Relaxed surfaces of SnCaRb2O4 (Pbcn)

Miller indices refer to the conventional cell with roughly a = 12.8 Å, b = 6.8 Å, c = 5.8 Å. A slab's termination, or an adsorbate's site, needn't be the most stable one. Unless it was free, the lattice is the bulk crystal's, which may come from another functional.

A (100) slab (4 Ca, 16 O, 8 Rb and 4 Sn atoms), relaxed in r2SCAN+rVV10:
32
Lattice="5.7664 0 0 0 6.7961 0 0 0 28.8239" pbc="T T F"
Rb 5.16 1.166 8.26
Rb 2.277 5.63 8.26
O 3.308 0.659 10.084
O 0.645 2.338 10.079
O 3.528 4.458 10.079
O 0.425 6.138 10.084
Sn 1.483 0.846 11.215
Ca 4.327 2.592 11.181
Ca 1.444 4.205 11.181
Sn 4.366 5.95 11.215
O 5.378 0.704 12.301
O 2.495 6.092 12.301
O 2.325 2.35 12.375
O 5.208 4.447 12.375
Rb 0.434 2.569 14.361
Rb 3.317 4.227 14.361
Rb 3.317 0.829 14.463
Rb 0.434 5.967 14.463
O 5.208 1.048 16.449
O 2.325 5.748 16.449
O 2.495 2.694 16.523
O 5.378 4.102 16.523
Ca 1.444 0.807 17.643
Sn 4.366 2.552 17.609
Sn 1.483 4.244 17.609
Ca 4.327 5.99 17.643
O 3.528 1.06 18.745
O 0.425 2.739 18.74
O 3.308 4.057 18.74
O 0.645 5.736 18.745
Rb 2.277 2.232 20.564
Rb 5.16 4.565 20.564

A (110) slab (8 Ca, 32 O, 16 Rb and 8 Sn atoms), relaxed in r2SCAN+rVV10:
64
Lattice="5.7664 0 0 0 14.52 0 0 0 27.6947" pbc="T T F"
Rb 2.231 0.447 7.597
Rb 0.653 7.707 7.597
O 5.554 5.173 8.01
O 3.095 12.433 8.01
O 2.519 2.949 8.762
O 0.364 10.209 8.762
Sn 1.366 4.508 8.918
Sn 1.517 11.768 8.918
O 2.333 6.206 9.385
O 0.55 13.466 9.385
Rb 5.157 1.607 9.658
Rb 3.493 8.867 9.658
Ca 4.347 5.383 10.08
Ca 4.303 12.643 10.08
O 0.457 4.164 10.685
O 2.427 11.424 10.685
O 5.122 7.21 11.197
O 3.528 14.47 11.197
Rb 2.379 2.384 11.549
Rb 0.504 9.644 11.549
Ca 1.428 6.145 11.649
Ca 1.455 13.405 11.649
O 3.45 5.162 12.258
O 5.199 12.422 12.258
O 0.399 0.664 12.731
O 2.484 7.924 12.731
Rb 5.253 3.243 13.097
Sn 4.312 6.867 13.08
Rb 3.396 10.503 13.097
Sn 4.338 14.127 13.08
O 0.39 5.979 13.738
O 2.494 13.239 13.738
O 3.273 1.281 13.957
O 5.377 8.541 13.957
Sn 1.429 0.393 14.615
Rb 2.37 4.017 14.598
Sn 1.455 7.653 14.615
Rb 0.513 11.277 14.598
O 3.282 6.596 14.963
O 5.368 13.856 14.963
O 0.567 2.098 15.437
O 2.316 9.358 15.437
Ca 4.311 1.115 16.046
Ca 4.339 8.375 16.046
Rb 5.262 4.876 16.145
Rb 3.387 12.136 16.145
O 2.238 0.05 16.497
O 0.645 7.31 16.497
O 3.34 3.096 17.009
O 5.31 10.356 17.009
Ca 1.463 1.877 17.615
Ca 1.42 9.137 17.615
Rb 2.274 5.653 18.036
Rb 0.61 12.913 18.036
O 5.216 1.054 18.309
O 3.433 8.314 18.309
Sn 4.25 2.752 18.777
Sn 4.4 10.012 18.777
O 5.402 4.311 18.932
O 3.248 11.571 18.932
O 2.671 2.087 19.685
O 0.212 9.347 19.685
Rb 5.114 6.813 20.097
Rb 3.536 14.073 20.097

A (001) slab (8 Ca, 32 O, 16 Rb and 8 Sn atoms), relaxed in r2SCAN+rVV10 with the first 32 atoms held:
64
Lattice="6.7961 0 0 0 12.8313 0 0 0 28.2395" pbc="T T F"
Rb 2.571 3.162 11.64
Rb 5.969 3.254 11.64
O 2.694 7.514 11.647
O 6.092 11.733 11.647
O 5.748 7.58 11.839
O 2.35 11.667 11.839
Sn 0.843 0 12.678
Ca 4.236 0 12.678
Ca 0.838 6.416 12.678
Sn 4.241 6.416 12.678
O 2.35 1.164 13.517
O 5.748 5.251 13.517
O 6.092 1.098 13.71
O 2.694 5.318 13.71
Rb 5.969 9.577 13.716
Rb 2.571 9.67 13.716
Rb 4.226 3.162 14.523
Rb 0.828 3.254 14.523
O 4.102 7.514 14.53
O 0.704 11.733 14.53
O 1.048 7.58 14.722
O 4.446 11.667 14.722
Ca 2.56 0 15.561
Sn 5.953 0 15.561
Sn 2.555 6.416 15.561
Ca 5.958 6.416 15.561
O 4.446 1.164 16.401
O 1.048 5.251 16.401
O 0.704 1.098 16.593
O 4.102 5.318 16.593
Rb 0.828 9.577 16.6
Rb 4.226 9.67 16.6
Rb 2.525 8.174 6.968
Rb 5.923 11.073 6.968
O 4.009 7.118 8.735
O 0.611 12.129 8.735
O 1.072 7.458 8.921
O 4.47 11.789 8.921
Ca 5.95 6.437 9.801
Ca 2.552 12.81 9.801
Sn 2.54 6.419 9.937
Sn 5.938 12.828 9.937
Rb 4.208 9.591 10.541
Rb 0.81 9.656 10.541
O 4.436 1.179 10.614
O 1.038 5.237 10.614
O 0.703 1.099 10.889
O 4.101 5.316 10.889
O 2.695 7.515 17.351
O 6.093 11.732 17.351
O 5.758 7.594 17.626
O 2.36 11.653 17.626
Rb 2.588 3.24 17.698
Rb 5.986 3.175 17.698
Sn 0.858 0.003 18.303
Sn 4.256 6.413 18.303
Ca 4.244 0.022 18.439
Ca 0.846 6.394 18.439
O 2.326 1.042 19.319
O 5.724 5.373 19.319
O 6.185 0.703 19.505
O 2.787 5.713 19.505
Rb 0.873 1.759 21.272
Rb 4.271 4.657 21.272

A (101) slab (8 Ca, 32 O, 16 Rb and 8 Sn atoms), relaxed in r2SCAN+rVV10:
64
Lattice="6.7961 0 0 0 14.0675 0 0 0 26.5713" pbc="T T F"
Rb 4.2 10.903 7.731
O 0.645 0.395 8.133
O 4.495 13.501 8.367
Rb 0.699 11.575 8.579
O 2.773 8.824 8.834
Rb 4.223 4.08 9.033
O 5.761 9.014 9.07
Ca 2.612 0.356 9.24
Sn 5.938 0.365 9.408
Ca 0.858 7.701 9.384
Sn 4.273 7.692 9.545
Rb 0.774 4.055 9.618
O 5.74 6.23 9.572
O 2.723 6.152 9.873
O 4.479 1.533 10.289
O 2.305 12.778 10.727
O 6.138 12.837 10.704
O 0.701 1.183 10.823
Rb 2.594 10.23 11.453
Rb 5.973 10.199 11.528
O 4.123 7.858 11.588
O 1.058 7.818 11.65
Ca 4.217 13.408 11.941
Sn 2.549 6.404 11.987
Ca 5.97 6.44 12.002
Sn 0.864 13.504 12.017
Rb 2.62 2.704 12.238
O 1.022 5.007 12.212
Rb 5.914 2.769 12.361
O 4.123 5.043 12.474
O 2.411 0.124 13.234
O 0.742 11.726 13.226
O 4.386 11.58 13.337
O 6.054 14.045 13.345
O 2.674 6.661 14.097
Rb 0.882 8.935 14.21
Rb 4.176 8.999 14.333
O 5.774 6.697 14.36
Ca 0.826 5.263 14.57
Sn 4.247 5.3 14.585
Sn 5.932 12.267 14.554
Ca 2.579 12.363 14.63
O 5.738 3.886 14.921
Rb 0.823 1.505 15.043
O 2.673 3.846 14.983
Rb 4.202 1.474 15.118
O 6.095 10.521 15.748
O 4.491 12.993 15.844
O 0.658 12.934 15.867
O 2.317 10.171 16.283
O 4.073 5.552 16.699
Sn 2.523 4.012 17.026
O 1.056 5.474 16.999
Rb 6.022 7.649 16.954
Ca 5.938 4.003 17.187
Sn 0.858 11.339 17.163
Ca 4.184 11.348 17.332
O 1.035 2.69 17.501
Rb 2.573 7.624 17.539
O 4.023 2.879 17.737
Rb 6.097 0.128 17.992
O 2.301 12.27 18.204
O 6.151 11.309 18.438
Rb 2.597 0.801 18.84

A (100) slab (8 Ca, 32 O, 16 Rb and 8 Sn atoms), relaxed in r2SCAN+rVV10 with the first 36 atoms held:
64
Lattice="5.7664 0 0 0 6.7961 0 0 0 41.6552" pbc="T T F"
Rb 0.403 2.571 14.366
Rb 3.287 4.226 14.366
Rb 3.287 0.828 14.458
Rb 0.403 5.969 14.458
O 5.164 1.048 16.455
O 2.473 2.694 16.522
O 5.356 4.102 16.522
O 2.281 5.748 16.455
Ca 1.442 0.838 17.62
Sn 4.325 2.555 17.62
Sn 1.442 4.241 17.62
Ca 4.325 5.958 17.62
O 0.41 2.694 18.718
O 3.293 4.102 18.718
O 3.486 1.048 18.784
O 0.602 5.748 18.784
Rb 5.363 0.828 20.781
Rb 2.48 5.969 20.781
Rb 2.48 2.571 20.874
Rb 5.363 4.226 20.874
O 3.293 0.704 22.937
O 0.602 2.35 22.871
O 3.486 4.446 22.871
O 0.41 6.092 22.937
Sn 1.442 0.843 24.035
Ca 4.325 2.56 24.035
Ca 1.442 4.236 24.035
Sn 4.325 5.953 24.035
O 5.356 0.704 25.134
O 2.473 6.092 25.134
O 2.281 2.35 25.2
O 5.164 4.446 25.2
Rb 0.403 2.571 27.197
Rb 3.287 4.226 27.197
Rb 3.287 0.828 27.29
Rb 0.403 5.969 27.29
Rb 5.134 1.17 8.264
Rb 2.251 5.626 8.264
O 3.283 0.657 10.088
O 0.619 2.34 10.083
O 3.502 4.456 10.083
O 0.399 6.139 10.088
Sn 1.458 0.847 11.219
Ca 4.301 2.59 11.182
Ca 1.418 4.207 11.182
Sn 4.341 5.949 11.219
O 5.353 0.705 12.303
O 2.47 6.091 12.303
O 2.3 2.351 12.379
O 5.183 4.445 12.379
O 5.183 1.047 29.276
O 2.3 5.749 29.276
O 2.47 2.693 29.352
O 5.353 4.103 29.352
Sn 4.341 2.551 30.436
Sn 1.458 4.245 30.436
Ca 1.418 0.809 30.473
Ca 4.301 5.988 30.473
O 3.502 1.058 31.572
O 0.399 2.741 31.567
O 3.283 4.055 31.567
O 0.619 5.738 31.572
Rb 2.251 2.228 33.391
Rb 5.134 4.568 33.391
